Relaxed structures from a DFT study of these cases:
- a Zn vacancy with added 2 H near the interface of amorphous Al2O3 on amorphous InGaZn4O7
- a Zn vacancy near the interface of amorphous Al2O3 on amorphous InGaZn4O7

They can include metastable forms and reference structures, such as a clean host or a free molecule. Learned potentials proposed many of the starting structures, and made any amorphous part.

A periodic cell (Al52Ga11H2In11O155Zn43, charge +2), relaxed in r2SCAN:
274
Lattice="11 0 0 0 11 0 0 0 25.5228" pbc="T T T"
O 2.192 0.317 0.036
Al 3.63 1.353 0.048
Zn 3.582 4.387 0.043
Zn 0.561 1.329 0.17
O 5.533 3.899 0.171
O 8.569 7.754 0.192
Zn 2.308 6.925 0.311
Al 10.691 4.587 0.352
Zn 10.539 7.907 0.417
Zn 5.102 8.645 0.382
Ga 6.659 0.508 0.507
In 7.559 5.823 0.643
O 7.012 9.735 0.596
O 3.22 8.822 0.788
Zn 8.63 2.328 1.405
O 3.01 5.598 1.449
O 6.032 7.205 1.454
O 3.975 1.879 1.71
O 10.433 1.569 1.824
O 6.891 1.37 2.124
O 7.772 4.01 2.064
O 0.869 7.611 2.106
In 7.757 8.462 2.127
O 10.856 4.484 2.151
In 5.722 3.2 2.256
Zn 4.478 6.514 2.384
Zn 1.363 5.72 2.565
O 8.734 6.64 2.635
Zn 2.373 8.871 2.603
Zn 10.697 10.901 2.745
Ga 3.063 0.955 3.032
O 9.545 9.373 2.987
O 1.677 10.675 3.028
Zn 0.338 2.784 3.156
O 4.893 4.872 3.336
Zn 10.472 7.655 3.503
In 8.951 4.823 3.646
O 3.813 7.902 3.637
O 6.965 9.597 3.687
Zn 6.317 0.612 3.838
O 2.163 2.415 3.818
O 4.397 10.979 3.842
O 5.512 2.487 4.371
Zn 5.278 8.94 4.44
O 1.959 5.473 4.451
In 3.429 3.85 4.639
Ga 8.676 10.009 4.624
O 10.204 3.368 4.714
O 10.304 0.172 4.791
Zn 5.757 5.756 4.843
O 0.972 8.4 4.851
Zn 1.106 10.363 5.03
O 9.961 6.333 5.102
Zn 2.644 7.297 5.097
O 7.577 5.016 5.299
O 7.691 0.437 5.385
O 6.369 7.381 5.616
Zn 4.28 0.501 5.713
In 0.395 4.818 5.741
Zn 9.441 1.548 5.916
Ga 8.156 6.871 5.935
O 8.923 8.67 5.88
In 6.453 3.218 6.135
O 4.65 4.65 6.086
O 2.424 0.182 6.198
O 5.07 9.737 6.211
In 10.803 7.993 6.563
O 1.833 3.546 6.655
O 3.319 7.692 6.879
Zn 6.644 10.762 6.908
O 5.406 1.424 7.045
Zn 1.504 1.62 6.993
O 8.211 2.464 7.125
Zn 5.376 8.137 7.278
O 0.592 6.179 7.417
Zn 2.796 9.564 7.43
O 10.696 1.424 7.592
O 0.819 9.358 7.68
O 8.69 6.872 7.804
Zn 4.664 5.085 7.966
O 6.228 3.977 8.172
Zn 2.338 6.779 8.251
O 6.699 9.545 8.434
Zn 9.726 2.836 8.544
Ga 2.001 3.786 8.513
Zn 4.23 1.157 8.577
O 5.668 6.697 8.568
Zn 6.975 2.284 8.74
Zn 7.305 5.537 8.712
Zn 0.055 10.806 8.666
Zn 10.259 5.66 8.796
O 2.54 2.054 8.889
O 3.833 10.272 8.939
O 3.12 5.094 9.126
In 8.34 8.514 9.176
O 8.788 4.48 9.29
O 0.395 3.97 9.364
O 9.507 10.124 9.699
O 5.688 1.368 9.925
O 2.348 7.678 9.901
O 8.527 2.046 10.016
Zn 5.68 10.219 10.106
O 10.441 6.93 10.345
O 1.121 10.938 10.336
Zn 5.433 7.215 10.398
O 7.505 7.162 10.543
In 2.838 9.576 10.703
Ga 8.552 0.388 10.793
In 2.173 1.673 11.001
H 9.932 6.318 10.958
Ga 8.414 3.68 11.075
Ga 1.113 7.228 11.144
O 4.768 8.812 11.241
O 6.595 3.928 11.301
Zn 0.465 4.332 11.332
Zn 3.48 5.071 11.264
O 7.189 10.353 11.336
Ga 5.431 2.474 11.375
H 7.94 7.174 11.412
O 3.718 3.159 11.468
Zn 10.786 10.053 11.546
O 9.665 4.871 11.742
O 3.501 0.275 11.814
O 4.938 6.128 11.969
O 1.182 8.815 12.049
O 9.824 0.593 12.081
O 1.713 5.727 12.068
O 0.798 2.662 12.196
O 9.511 8.955 12.66
O 8.418 2.643 12.844
Zn 6.505 5.294 12.775
Zn 4.763 7.843 13.014
Zn 7.741 9.606 13.041
O 5.641 1.625 13.103
Ga 10.184 2.115 13.16
Al 4.144 0.518 13.412
Zn 9.665 5.39 13.631
O 7.976 6.251 13.601
Zn 10.995 8.602 13.77
O 3.001 7.537 13.854
Al 2.001 6.061 14.025
Ga 7.11 2.414 14.113
Zn 4.328 3.25 14.089
O 6.378 8.367 14.086
Zn 1.608 2.667 14.155
O 2.744 4.421 14.211
O 0.204 6.696 14.182
O 3.218 1.644 14.293
O 10.469 3.785 14.334
O 6.18 4.068 14.332
O 4.244 9.971 14.331
O 0.174 1.272 14.415
O 7.204 10.695 14.596
O 1.263 9.656 14.84
Al 2.87 8.918 14.945
Al 7.578 7.312 14.961
Al 5.804 9.793 15.265
Al 0.359 0.017 15.553
O 7.817 1.918 15.757
O 9.08 7.815 15.806
O 1.774 5.995 15.931
O 9.712 10.418 15.943
Al 8.138 0.207 15.976
O 4.325 5.706 16.005
Al 0.142 6.726 16.024
Al 10.727 3.788 16.065
Al 2.93 4.46 16.126
Al 5.895 4.793 16.058
O 1.47 3.264 16.223
O 4.58 3.267 16.16
O 6.756 6.414 16.205
O 5.325 0.174 16.552
O 10.1 5.421 16.577
O 3.187 8.391 16.587
O 6.415 8.93 16.695
O 7.398 4.186 16.979
O 0.331 8.198 17.05
Al 9.724 8.966 16.969
O 0.876 0.566 17.065
Al 4.833 1.797 17.108
O 9.846 2.887 17.234
Al 3.531 6.522 17.419
Al 1.609 2.028 17.524
Al 7.959 2.548 17.525
Al 8.583 5.356 17.564
O 7.741 0.055 17.721
Al 6.428 7.474 17.789
Al 1.914 8.651 17.83
O 3.274 1.548 17.925
O 3.039 4.753 17.911
Al 6.091 10.268 17.982
O 6.165 2.357 18.195
O 5.039 6.551 18.433
O 7.802 6.615 18.54
O 2.425 7.203 18.63
O 9.47 9.443 18.662
O 2.208 10.055 18.813
O 1.098 2.966 18.918
O 8.786 1.926 19.099
Al 10.205 3.086 19.107
O 9.186 4.59 19.112
O 5.968 8.83 19.065
Al 8.943 0.162 19.242
Al 3.327 0.356 19.241
O 5.09 0.153 19.32
Al 2.513 4.203 19.491
Al 5.752 3.111 19.719
O 3.948 3.123 20.091
O 6.467 4.707 20.056
O 1.137 5.307 20.075
Al 5.199 5.942 20.088
O 0.724 8.421 20.131
Al 9.994 8.521 20.063
Al 8.185 5.635 20.161
O 10.675 0.264 20.259
Al 2.018 6.974 20.339
Al 1.179 10.155 20.416
O 9.322 7.013 20.468
O 3.573 5.59 20.635
Al 5.038 8.658 20.569
O 7.755 10.815 20.556
O 2.449 0.429 20.783
Al 6.105 0.358 20.863
O 10.542 3.035 20.947
O 3.304 8.354 20.975
O 5.909 2.083 21.147
O 5.859 7.173 21.191
Al 0.574 4.37 21.429
Al 10.748 1.435 21.674
O 9.526 9.199 21.653
O 5.299 9.996 21.663
Al 4.258 2.644 21.842
O 8.38 5.556 22.034
O 2.194 3.771 22.053
O 1.833 6.651 22.146
Al 9.03 7.307 22.197
Al 8.404 10.493 22.231
O 0.959 10.072 22.356
O 9.239 1.134 22.527
Al 3.291 5.35 22.512
Al 2.358 0.324 22.576
Al 2.97 8.089 22.75
O 3.965 1.159 22.771
O 4.718 4.096 22.813
O 1.072 1.616 22.95
O 6.84 0.333 23.003
O 10.798 4.82 22.975
O 7.636 7.943 23.018
Al 5.974 7.235 23.086
O 4.21 6.848 23.163
Al 8.967 4.584 23.344
O 10.434 7.503 23.293
O 7.56 3.389 23.402
Al 10.619 9.325 23.375
Al 5.076 10.579 23.39
O 3.26 9.861 23.502
Al 7.905 1.669 23.551
Al 0.815 6.365 23.659
Al 1.651 3.269 23.779
O 8.967 9.956 23.906
Al 6.046 4.225 23.992
O 2.294 5.105 24.103
O 5.763 8.88 24.105
O 6.527 5.892 24.215
O 1.935 7.881 24.23
Al 7.708 8.894 24.562
O 3.026 2.738 24.767
Al 2.13 9.576 25.025
O 5.059 0.421 25.094
O 0.403 3.167 25.116
O 9.082 4.742 25.133
O 0.302 9.561 25.096
O 8.029 1.487 25.28
O 0.361 6.151 25.44

A periodic cell (Al52Ga11H2In11O155Zn43), relaxed in r2SCAN:
274
Lattice="11 0 0 0 11 0 0 0 25.5228" pbc="T T T"
O 2.171 0.317 0.002
Zn 3.567 4.392 0.049
Al 3.613 1.347 0.066
Zn 0.547 1.324 0.197
O 5.516 3.881 0.174
O 8.56 7.748 0.167
Al 10.671 4.575 0.351
Zn 2.241 6.96 0.378
Zn 5.083 8.62 0.381
Ga 6.637 0.486 0.519
Zn 10.512 7.904 0.456
O 6.996 9.717 0.58
In 7.554 5.801 0.669
O 3.202 8.833 0.792
Zn 8.626 2.267 1.438
O 2.994 5.596 1.442
O 6.001 7.184 1.426
O 3.968 1.838 1.727
O 10.432 1.524 1.836
O 6.881 1.332 2.135
O 7.768 3.946 2.067
O 10.856 4.452 2.141
O 0.875 7.586 2.1
In 7.75 8.431 2.115
In 5.714 3.165 2.281
Zn 4.468 6.495 2.396
O 8.665 6.562 2.546
Zn 1.355 5.683 2.583
Zn 2.38 8.866 2.642
Zn 10.752 10.862 2.801
O 9.557 9.335 2.932
Ga 3.074 0.915 3.086
O 1.698 10.644 3.059
Zn 0.347 2.747 3.158
O 4.879 4.845 3.326
In 8.952 4.791 3.636
Zn 10.494 7.663 3.555
O 3.812 7.884 3.639
O 6.965 9.558 3.651
O 2.17 2.398 3.812
Zn 6.334 0.589 3.875
O 4.425 10.95 3.864
O 5.514 2.479 4.396
O 1.977 5.431 4.437
Zn 5.295 8.911 4.467
Ga 8.67 9.978 4.588
O 10.21 3.317 4.698
In 3.441 3.806 4.669
O 10.312 0.122 4.789
Zn 5.752 5.71 4.839
O 0.928 8.334 4.87
O 9.979 6.244 5.011
Zn 2.611 7.27 5.086
Zn 1.043 10.277 5.242
O 7.58 4.978 5.283
O 7.704 0.387 5.375
O 6.366 7.337 5.578
In 0.4 4.784 5.723
O 8.944 8.57 5.737
Zn 4.37 0.469 5.751
Zn 9.462 1.548 5.885
Ga 8.138 6.817 5.943
O 4.665 4.611 6.103
O 2.494 0.203 6.194
In 6.486 3.21 6.178
O 5.159 9.718 6.241
O 1.859 3.542 6.635
In 10.739 7.904 6.627
O 3.281 7.718 6.831
Zn 1.567 1.614 7.022
Zn 6.765 10.682 6.966
O 5.502 1.396 7.078
O 8.246 2.446 7.127
Zn 5.403 8.106 7.265
O 0.636 6.119 7.401
O 0.783 9.479 7.435
Zn 2.84 9.567 7.417
O 10.746 1.448 7.578
O 8.827 6.854 7.733
Zn 4.695 5.062 7.982
O 6.269 3.985 8.226
Zn 2.394 6.783 8.231
Zn 9.726 2.816 8.518
Ga 2.005 3.826 8.487
O 5.54 6.714 8.539
O 6.928 9.496 8.492
Zn 4.281 1.15 8.571
Zn 0.037 10.799 8.604
Zn 6.998 2.249 8.733
Zn 10.246 5.666 8.822
O 2.631 2.121 8.861
O 3.909 10.257 8.915
Zn 7.264 5.557 8.951
O 3.121 5.118 9.136
O 8.821 4.398 9.336
O 0.428 3.972 9.392
In 8.473 8.315 9.457
O 2.264 7.764 9.834
O 9.6 10.075 9.775
O 5.707 1.363 9.949
O 8.571 1.958 10.049
Zn 5.744 10.143 10.004
O 1.249 0.006 10.178
O 10.331 7.03 10.22
Zn 5.529 7.247 10.404
O 7.453 6.863 10.483
In 2.882 9.591 10.679
Ga 8.578 0.303 10.828
In 2.206 1.72 10.948
Ga 8.397 3.602 11.043
Ga 0.955 7.288 11.006
Zn 3.449 5.138 11.215
H 9.553 5.759 11.221
O 6.608 3.923 11.315
Zn 0.511 4.363 11.329
O 4.769 8.816 11.254
O 7.189 10.284 11.318
Ga 5.424 2.49 11.363
Zn 10.935 10.191 11.387
O 3.718 3.207 11.503
O 3.471 0.299 11.825
O 9.639 4.932 11.77
O 1.654 5.814 12.017
O 4.908 6.124 11.976
O 1.097 8.827 12.014
O 0.726 2.635 12.127
O 9.76 0.412 12.242
Zn 6.581 5.424 12.665
O 8.466 2.697 12.835
H 8.962 7.744 12.763
O 9.246 8.671 12.86
Zn 4.704 7.816 12.995
Zn 7.522 9.6 13.047
O 5.661 1.64 13.095
Ga 10.179 2.02 13.128
Al 4.132 0.571 13.409
O 7.996 6.283 13.676
Zn 0.008 8.649 13.682
Zn 9.658 5.404 13.751
O 2.954 7.585 13.852
Zn 4.311 3.349 13.997
Al 1.962 6.115 14.003
Ga 7.103 2.498 14.081
Zn 1.577 2.728 14.127
O 6.269 8.332 14.146
O 3.211 1.735 14.245
O 2.703 4.479 14.19
O 0.184 6.745 14.21
O 10.519 3.819 14.322
O 6.173 4.133 14.281
O 4.194 10.034 14.345
O 0.176 1.329 14.451
O 7.136 10.656 14.633
O 1.219 9.697 14.804
Al 2.828 8.966 14.93
Al 7.531 7.343 15.015
Al 5.72 9.791 15.304
Al 0.339 0.046 15.557
O 7.797 1.922 15.718
O 9.003 7.848 15.893
O 9.69 10.45 15.938
Al 8.1 0.21 15.961
Al 5.872 4.804 16.025
O 4.32 5.736 15.994
O 1.777 6.031 15.951
Al 0.15 6.75 16.046
O 4.578 3.287 16.124
Al 10.728 3.809 16.058
Al 2.935 4.479 16.115
O 1.47 3.288 16.225
O 6.789 6.399 16.275
O 5.285 0.186 16.576
O 10.071 5.447 16.561
O 3.161 8.451 16.573
O 6.327 8.925 16.727
O 7.379 4.175 16.944
Al 9.713 9.006 16.976
O 0.891 0.556 17.065
Al 4.814 1.828 17.088
O 0.32 8.236 17.052
O 9.842 2.887 17.206
Al 3.503 6.515 17.413
Al 1.595 2.034 17.507
Al 7.954 2.563 17.498
Al 8.502 5.417 17.511
O 7.717 0.048 17.711
Al 6.398 7.49 17.826
Al 1.91 8.684 17.826
O 3.264 1.575 17.927
O 3.042 4.754 17.91
Al 6.059 10.283 17.999
O 6.151 2.363 18.184
O 4.999 6.586 18.453
O 7.759 6.627 18.589
O 2.4 7.222 18.619
O 9.462 9.461 18.674
O 2.21 10.064 18.84
O 1.075 2.97 18.906
O 8.777 1.931 19.073
Al 10.185 3.106 19.079
O 9.15 4.599 19.06
O 5.972 8.853 19.103
Al 8.925 0.172 19.238
Al 3.31 0.385 19.248
O 5.069 0.169 19.34
Al 2.492 4.204 19.469
Al 5.727 3.107 19.711
O 6.44 4.7 20.05
O 3.923 3.118 20.092
O 1.122 5.31 20.07
Al 8.178 5.633 20.145
Al 5.179 5.94 20.089
O 0.715 8.431 20.141
Al 9.987 8.519 20.063
O 10.659 0.274 20.265
Al 2.009 6.978 20.335
Al 1.167 10.165 20.422
O 9.343 6.997 20.468
O 3.554 5.589 20.637
Al 5.023 8.654 20.584
O 7.742 10.835 20.556
O 2.428 0.448 20.793
Al 6.088 0.362 20.88
O 10.516 3.051 20.93
O 3.292 8.347 20.985
O 5.889 2.089 21.148
O 5.84 7.167 21.198
Al 0.559 4.375 21.426
O 9.502 9.197 21.643
Al 10.729 1.453 21.668
O 5.282 9.996 21.672
Al 4.236 2.643 21.841
O 8.361 5.55 22.02
O 2.176 3.765 22.05
O 1.817 6.647 22.146
Al 9.02 7.3 22.191
Al 8.396 10.5 22.226
O 0.94 10.074 22.363
O 9.223 1.143 22.529
Al 3.27 5.342 22.514
Al 2.337 0.327 22.587
O 3.947 1.158 22.773
O 4.698 4.09 22.818
Al 2.958 8.076 22.759
O 1.051 1.624 22.941
O 6.824 0.334 22.993
O 10.775 4.819 22.969
O 7.623 7.934 23.011
Al 5.962 7.22 23.09
O 4.196 6.833 23.167
Al 8.942 4.585 23.341
O 10.426 7.501 23.279
O 7.54 3.382 23.401
Al 10.606 9.317 23.383
Al 5.056 10.57 23.397
O 3.243 9.852 23.499
Al 7.889 1.665 23.562
Al 0.805 6.361 23.668
Al 1.637 3.265 23.784
O 8.952 9.955 23.896
Al 6.026 4.215 24.003
O 2.268 5.091 24.098
O 5.743 8.869 24.096
O 6.522 5.878 24.212
O 1.927 7.866 24.24
Al 7.696 8.885 24.557
O 3.01 2.735 24.78
Al 2.113 9.569 25.028
O 5.041 0.415 25.091
O 0.382 3.155 25.111
O 9.065 4.731 25.125
O 0.287 9.543 25.098
O 8.006 1.47 25.286
O 0.331 6.145 25.437

A periodic cell (Al52Ga11H2In11O155Zn43), relaxed in r2SCAN:
274
Lattice="11 0 0 0 11 0 0 0 25.5228" pbc="T T T"
O 2.17 0.32 0.014
Zn 3.567 4.396 0.046
Al 3.611 1.351 0.066
Zn 0.544 1.325 0.2
O 5.514 3.882 0.172
O 8.559 7.755 0.17
Al 10.669 4.578 0.353
Zn 2.244 6.964 0.379
Zn 10.512 7.906 0.445
Zn 5.082 8.628 0.388
Ga 6.637 0.494 0.515
O 6.995 9.724 0.589
In 7.551 5.807 0.667
O 3.202 8.837 0.798
Zn 8.628 2.273 1.437
O 2.997 5.598 1.442
O 6.006 7.192 1.43
O 3.971 1.847 1.726
O 10.434 1.531 1.844
O 6.882 1.34 2.132
O 7.767 3.95 2.065
O 10.855 4.458 2.143
O 0.883 7.591 2.091
In 7.758 8.438 2.12
In 5.71 3.169 2.28
Zn 4.473 6.496 2.393
O 8.672 6.569 2.547
Zn 1.361 5.687 2.582
Zn 2.385 8.868 2.652
Zn 10.762 10.87 2.807
O 9.567 9.34 2.949
Ga 3.082 0.922 3.083
O 1.707 10.652 3.063
Zn 0.358 2.754 3.16
O 4.885 4.848 3.326
Zn 10.517 7.673 3.542
In 8.963 4.794 3.624
O 3.824 7.884 3.64
O 6.983 9.552 3.67
O 2.179 2.406 3.814
O 4.441 10.943 3.841
Zn 6.352 0.579 3.858
O 5.493 2.471 4.403
O 1.973 5.445 4.438
Zn 5.294 8.925 4.468
Ga 8.693 9.989 4.604
O 10.224 3.338 4.701
In 3.44 3.824 4.68
O 10.329 0.134 4.796
Zn 5.767 5.723 4.832
O 0.972 8.348 4.848
O 9.981 6.278 5.009
Zn 2.647 7.264 5.099
Zn 1.071 10.299 5.247
O 7.59 4.982 5.265
O 7.71 0.399 5.367
O 6.389 7.356 5.569
Zn 4.396 0.517 5.713
In 0.401 4.799 5.734
O 8.98 8.608 5.791
Zn 9.483 1.565 5.889
Ga 8.17 6.839 5.895
O 4.671 4.65 6.096
O 2.531 0.234 6.178
In 6.492 3.204 6.164
O 5.127 9.725 6.249
O 1.889 3.574 6.629
In 10.806 7.924 6.604
O 3.326 7.697 6.85
Zn 1.607 1.645 7.006
Zn 6.745 10.717 6.953
O 5.508 1.401 7.071
O 8.253 2.449 7.121
Zn 5.468 8.111 7.273
O 0.627 6.138 7.401
O 0.849 9.503 7.408
Zn 2.948 9.589 7.372
O 10.781 1.491 7.551
O 8.734 6.833 7.712
Zn 4.698 5.085 7.982
O 6.258 3.985 8.18
Zn 2.37 6.812 8.243
Zn 9.75 2.847 8.511
Ga 2.021 3.846 8.489
O 6.935 9.486 8.454
Zn 4.305 1.174 8.582
O 5.651 6.709 8.571
Zn 0.104 10.843 8.567
Zn 7.343 5.572 8.702
Zn 7.033 2.299 8.756
O 2.652 2.143 8.857
Zn 10.267 5.683 8.928
O 3.968 10.268 8.918
O 3.138 5.141 9.129
O 8.808 4.443 9.266
In 8.605 8.431 9.258
O 0.435 3.989 9.374
O 9.614 10.207 9.717
O 5.733 1.395 9.949
O 2.368 7.736 9.884
O 10.426 7.301 9.959
Zn 5.786 10.162 10.011
O 1.304 0.018 10.142
O 8.6 2.033 10.053
O 7.562 7.01 10.444
Zn 5.484 7.206 10.406
In 2.924 9.6 10.671
Ga 8.602 0.385 10.843
In 2.22 1.742 10.954
Ga 0.951 7.324 10.972
Ga 8.437 3.683 11.052
H 8.187 6.66 11.1
Zn 3.415 5.148 11.237
O 6.624 3.947 11.323
Zn 0.422 4.378 11.343
O 4.828 8.815 11.252
Zn 10.97 10.24 11.34
O 7.215 10.354 11.317
Ga 5.447 2.51 11.375
O 3.735 3.222 11.502
O 9.63 4.888 11.739
O 3.475 0.301 11.827
O 1.624 5.838 11.987
O 4.923 6.127 11.974
O 1.095 8.856 11.988
O 0.754 2.645 12.141
O 9.809 0.433 12.227
Zn 6.513 5.33 12.772
O 8.414 2.612 12.858
H 8.95 7.742 12.907
O 9.236 8.675 12.882
Zn 4.712 7.827 13.006
Zn 7.535 9.642 13.04
O 5.629 1.648 13.111
Ga 10.167 2.061 13.14
Al 4.115 0.569 13.418
Zn 9.655 5.38 13.61
O 7.972 6.297 13.635
Zn 0.017 8.674 13.654
O 2.948 7.584 13.838
Zn 4.29 3.323 14.032
Al 1.93 6.122 13.982
Ga 7.091 2.449 14.113
Zn 1.562 2.726 14.12
O 6.281 8.352 14.143
O 2.694 4.486 14.171
O 0.153 6.757 14.169
O 3.187 1.716 14.27
O 10.486 3.811 14.324
O 6.162 4.101 14.325
O 4.191 10.026 14.346
O 0.157 1.329 14.456
O 7.131 10.683 14.636
O 1.218 9.698 14.806
Al 2.822 8.957 14.93
Al 7.53 7.336 15.005
Al 5.722 9.796 15.301
Al 0.329 0.047 15.557
O 7.772 1.918 15.767
O 1.728 6.03 15.913
O 9.012 7.831 15.886
O 9.678 10.445 15.947
Al 8.092 0.209 15.984
O 4.298 5.741 15.992
Al 0.095 6.761 16.003
O 4.56 3.291 16.144
Al 10.708 3.817 16.053
Al 2.895 4.505 16.104
Al 5.851 4.803 16.053
O 1.454 3.294 16.219
O 6.767 6.403 16.258
O 5.276 0.184 16.581
O 10.057 5.447 16.568
O 3.154 8.437 16.573
O 6.331 8.927 16.725
O 7.358 4.186 16.977
O 0.31 8.23 17.043
Al 9.705 8.998 16.978
O 0.877 0.56 17.067
Al 4.803 1.827 17.098
O 9.828 2.901 17.216
Al 3.506 6.524 17.421
Al 1.585 2.038 17.499
Al 7.94 2.571 17.517
Al 8.511 5.405 17.527
O 7.706 0.032 17.73
Al 6.397 7.485 17.818
Al 1.895 8.676 17.82
O 3.251 1.572 17.93
O 3.013 4.772 17.9
Al 6.048 10.276 18.002
O 6.138 2.358 18.2
O 5.004 6.569 18.45
O 7.759 6.627 18.583
O 2.402 7.227 18.627
O 9.457 9.454 18.677
O 2.194 10.057 18.836
O 1.069 2.972 18.902
O 8.772 1.926 19.079
Al 10.181 3.103 19.081
O 9.147 4.597 19.08
O 5.955 8.844 19.099
Al 8.914 0.165 19.242
Al 3.294 0.377 19.243
O 5.054 0.16 19.341
Al 2.478 4.205 19.456
Al 5.716 3.113 19.719
O 3.912 3.133 20.088
O 6.436 4.704 20.062
O 1.12 5.309 20.077
Al 5.176 5.944 20.095
O 0.707 8.425 20.149
Al 9.98 8.518 20.068
Al 8.17 5.636 20.153
O 10.651 0.268 20.268
Al 2.006 6.979 20.34
Al 1.16 10.16 20.422
O 9.329 7.001 20.474
O 3.55 5.601 20.642
Al 5.015 8.659 20.588
O 7.73 10.834 20.561
O 2.42 0.445 20.791
Al 6.075 0.366 20.876
O 10.518 3.045 20.932
O 3.285 8.354 20.991
O 5.869 2.09 21.151
O 5.836 7.173 21.203
Al 0.56 4.368 21.429
O 9.496 9.199 21.649
Al 10.724 1.447 21.669
O 5.277 10 21.677
Al 4.211 2.652 21.842
O 8.357 5.553 22.029
O 2.18 3.759 22.056
O 1.814 6.65 22.152
Al 9.014 7.303 22.198
Al 8.386 10.5 22.23
O 0.936 10.073 22.365
O 9.217 1.143 22.529
Al 3.268 5.348 22.517
Al 2.33 0.327 22.586
O 3.936 1.163 22.776
O 4.694 4.095 22.819
Al 2.952 8.082 22.764
O 1.045 1.622 22.946
O 6.819 0.337 23.004
O 10.776 4.815 22.971
O 7.618 7.938 23.018
Al 5.957 7.226 23.095
O 4.191 6.841 23.173
Al 8.942 4.584 23.344
O 10.421 7.502 23.286
O 7.538 3.384 23.402
Al 10.601 9.321 23.383
Al 5.052 10.576 23.4
O 3.239 9.857 23.505
Al 7.886 1.668 23.563
Al 0.803 6.362 23.671
Al 1.632 3.266 23.788
O 8.947 9.959 23.901
Al 6.024 4.218 24.001
O 2.265 5.093 24.099
O 5.74 8.876 24.103
O 6.515 5.882 24.216
O 1.922 7.871 24.245
Al 7.691 8.892 24.562
O 3.004 2.738 24.784
Al 2.111 9.573 25.034
O 5.038 0.421 25.093
O 0.377 3.156 25.115
O 9.063 4.736 25.127
O 0.284 9.551 25.099
O 8.009 1.474 25.288
O 0.33 6.146 25.439
